Relaxed surfaces of ZrGeO4 (I41/a)

Miller indices refer to the conventional cell with roughly a = 4.9 Å, c = 10.6 Å. A slab's termination, or an adsorbate's site, needn't be the most stable one. Unless it was free, the lattice is the bulk crystal's, which may come from another functional.

A (112) slab (8 Ge, 32 O and 8 Zr atoms), relaxed in r2SCAN:
48
Lattice="6.3195 0 0 0 6.8906 0 0 0 25.966" pbc="T T F"
O 3.28 0.279 7.529
O 1.147 2.709 7.915
O 3.299 4.494 7.962
O 0.7 5.77 8.205
Ge 1.651 4.268 8.507
Zr 1.711 0.82 8.556
O 5.661 1.024 8.605
Zr 4.552 5.987 8.564
Ge 4.911 2.436 9.22
O 5.391 4.086 9.395
O 3.229 2.163 9.554
O 2.964 6.337 9.873
O 1.51 4.007 10.355
O 1.295 1.179 10.736
O 5.495 6.247 10.754
O 5.202 2.288 11.142
Ge 6.13 0.786 11.544
Zr 6.101 4.368 11.468
Zr 2.8 2.589 11.556
Ge 2.885 6.017 11.587
O 3.795 4.502 11.753
O 3.4 0.66 12.332
O 1.304 5.713 12.344
O 1.035 2.885 12.687
O 5.969 0.56 13.279
O 3.604 2.785 13.634
O 5.7 4.623 13.622
O 3.209 5.834 14.213
Zr 4.203 0.856 14.411
Ge 0.874 2.66 14.422
Ge 4.119 4.319 14.379
Zr 0.903 5.968 14.498
O 1.802 1.157 14.824
O 5.709 2.266 15.23
O 1.509 4.089 15.212
O 5.494 6.329 15.611
O 4.04 3.999 16.093
O 3.775 1.282 16.412
O 1.613 6.249 16.571
Ge 2.093 1.01 16.746
O 1.343 2.421 17.361
Zr 5.293 2.626 17.41
Zr 2.452 4.349 17.402
Ge 5.353 6.068 17.459
O 6.304 4.566 17.761
O 3.704 5.842 18.004
O 5.857 0.737 18.051
O 3.724 3.166 18.437

A (112) slab (12 Ge, 48 O and 12 Zr atoms), relaxed in r2SCAN with the first 24 atoms held:
72
Lattice="6.3195 0 0 0 6.8906 0 0 0 31.7425" pbc="T T F"
O 5.921 0.535 13.276
O 5.69 4.633 13.631
O 3.596 2.796 13.683
O 3.241 5.818 14.229
Zr 4.143 0.861 14.427
Ge 0.983 2.584 14.427
Ge 4.143 4.307 14.427
Zr 0.983 6.029 14.427
O 1.885 1.073 14.625
O 5.754 2.258 15.223
O 1.529 4.095 15.171
O 5.524 6.355 15.578
O 4.043 3.981 16.165
O 3.812 1.187 16.52
O 1.718 6.241 16.571
O 1.363 2.372 17.118
Ge 2.264 0.861 17.315
Zr 5.424 2.584 17.315
Zr 2.264 4.307 17.315
Ge 5.424 6.029 17.315
O 0.006 4.518 17.513
O 5.97 0.65 18.059
O 3.876 5.703 18.111
O 3.645 2.91 18.466
O 3.27 0.276 7.524
O 1.137 2.703 7.916
O 3.287 4.488 7.962
O 0.687 5.766 8.201
Ge 1.637 4.263 8.511
Zr 1.7 0.815 8.555
O 5.647 1.021 8.611
Zr 4.549 5.98 8.552
Ge 4.897 2.435 9.221
O 5.382 4.083 9.395
O 3.214 2.158 9.556
O 2.957 6.333 9.859
O 1.497 4.003 10.357
O 1.278 1.17 10.744
O 5.489 6.236 10.754
O 5.191 2.291 11.144
Ge 6.104 0.783 11.547
Zr 6.085 4.357 11.487
Zr 2.784 2.584 11.552
Ge 2.904 6.013 11.567
O 3.788 4.486 11.743
O 3.423 0.654 12.308
O 1.323 5.716 12.339
O 1.031 2.896 12.688
O 2.216 0.549 19.055
O 6.144 2.791 19.434
O 1.924 4.62 19.403
O 5.778 5.85 20
Zr 0.463 0.862 20.191
Ge 3.462 2.663 20.195
Ge 0.343 4.323 20.175
Zr 3.481 5.979 20.255
O 4.375 1.154 20.599
O 1.969 2.276 20.999
O 4.078 4.1 20.988
O 1.751 6.333 21.386
O 0.29 4.003 21.884
O 0.033 1.288 22.186
O 4.184 6.253 22.348
Ge 4.67 1.011 22.521
O 3.919 2.424 23.132
Zr 1.547 2.63 23.188
Zr 5.018 4.356 23.19
Ge 1.61 6.073 23.231
O 2.561 4.57 23.542
O 2.111 0.743 23.827
O 6.28 5.848 23.78
O 6.297 3.169 24.218
